Relaxed structures from a DFT study of these cases:
- an inhibitor layer of methanethiol (bound by MeSH + NH2* → CH3S* + NH3) on amorphous Si3N4 with 4.3 NH2 and 4.3 NH per nm²
- a full inhibitor layer of methanethiol (bound by MeSH + NH2* → CH3S* + NH3) on amorphous Si3N4 with 4.3 NH2 and 4.3 NH per nm²

They can include metastable forms and reference structures, such as a clean host or a free molecule. Learned potentials proposed many of the starting structures, and made any amorphous part.

A slab (C3H31N43S3Si31), relaxed in r2SCAN+rVV10 with the first 39 atoms held:
111
Lattice="10.7284 0 0 0.5929 10.8538 0 0 0 25" pbc="T T F"
H 2.188 4.547 6
H 5.754 2.33 6.18
H 10.494 4.261 6.169
H 3.997 7.335 6.398
H 6.981 8.052 6.418
H 3.483 2.948 6.589
H 6.258 10.457 6.727
H 5.228 4.859 6.786
Si 1.007 4.577 6.898
H 1.956 8.568 7.009
H 10.335 1.802 7.179
N 3.734 6.919 7.282
Si 5.192 1.868 7.478
N 3.711 2.662 7.536
N 8.811 6.255 7.483
H 2.967 10.382 7.474
N 5.474 0.144 7.553
H 8.732 0.884 7.606
H 11.187 8.916 7.608
N 0.959 6.191 7.706
Si 7.428 7.49 7.714
N 8.138 0.096 7.828
Si 4.791 5.75 7.882
Si 2.231 7.385 7.867
N 10.335 8.554 8.019
N 1.193 3.546 8.275
Si 10.277 6.88 8.401
N 3.258 10.443 8.433
Si 10.619 2.415 8.501
N 6.178 6.616 8.522
Si 6.697 0.455 8.707
N 6.376 2.136 8.839
Si 2.889 3.427 8.774
Si 9.291 9.658 8.783
Si 8.696 4.95 8.914
N 7.897 8.588 8.904
N 9.094 3.269 8.985
N 3.942 4.813 9.137
N 2.371 7.853 9.543
Si 2.258 0.797 9.616
N 0.538 1.145 9.568
Si 3.482 9.262 9.633
Si 7.499 3.026 9.844
N 9.803 5.949 9.778
N 7.276 4.74 9.897
N 3.071 2.265 10.003
N 4.98 8.64 10.021
Si 6.64 8.919 10.039
Si 6.423 6.197 10.215
N 7.102 10.532 10.342
N 9.646 10.535 10.316
Si 3.928 5.09 10.823
N 3.421 10.563 10.805
Si 10.525 0.281 10.91
Si 1.967 7.065 11.097
N 7.035 7.589 11.095
N 5.01 6.285 11.239
N 2.305 5.338 11.283
Si 10.038 5.758 11.44
N 7.789 2.455 11.466
Si 8.424 10.344 11.509
Si 3.66 2.449 11.624
N 4.647 3.787 11.593
Si 4.699 7.94 11.624
N 0.96 9.699 11.622
N 11.1 7.075 11.69
N 10.517 4.124 11.836
N 3.034 7.986 12.14
N 4.734 1.26 12.241
N 10.494 1.369 12.293
Si 9.426 2.774 12.302
Si 4.365 10.701 12.259
Si 1.439 4.259 12.376
Si 10.638 8.569 12.405
N 8.958 8.862 12.353
H 5.11 4.009 12.47
N 8.748 6.042 12.521
Si 7.917 7.511 12.536
Si 6.448 1.768 12.553
N 2.231 2.718 12.599
N 5.273 9.273 12.605
Si 2.13 9.346 12.845
N 7.386 0.384 12.906
H 8.522 5.297 13.171
Si 1.292 1.402 13.264
N 2.933 10.811 13.317
H 5.501 9.144 13.587
H 7.805 10.639 13.703
N 6.175 2.86 13.836
N 8.986 3.243 13.911
N 0.867 8.722 13.861
H 3.742 5.538 14.119
H 6.879 3.491 14.185
S 1.342 5.195 14.318
H 5.381 2.737 14.443
H 9.813 3.532 14.43
S 6.895 7.472 14.442
H 1.021 7.896 14.43
H 8.56 2.501 14.455
C 3.083 5.036 14.829
H 3.349 3.984 14.92
H 9.683 0.431 15.084
S 0.88 1.899 15.3
H 8.836 6.264 15.297
H 9.105 8.026 15.299
C 8.378 7.234 15.482
C 10.527 0.509 15.771
H 3.178 5.519 15.8
H 0.931 10.42 15.764
H 8.041 7.285 16.515
H 10.167 0.733 16.774
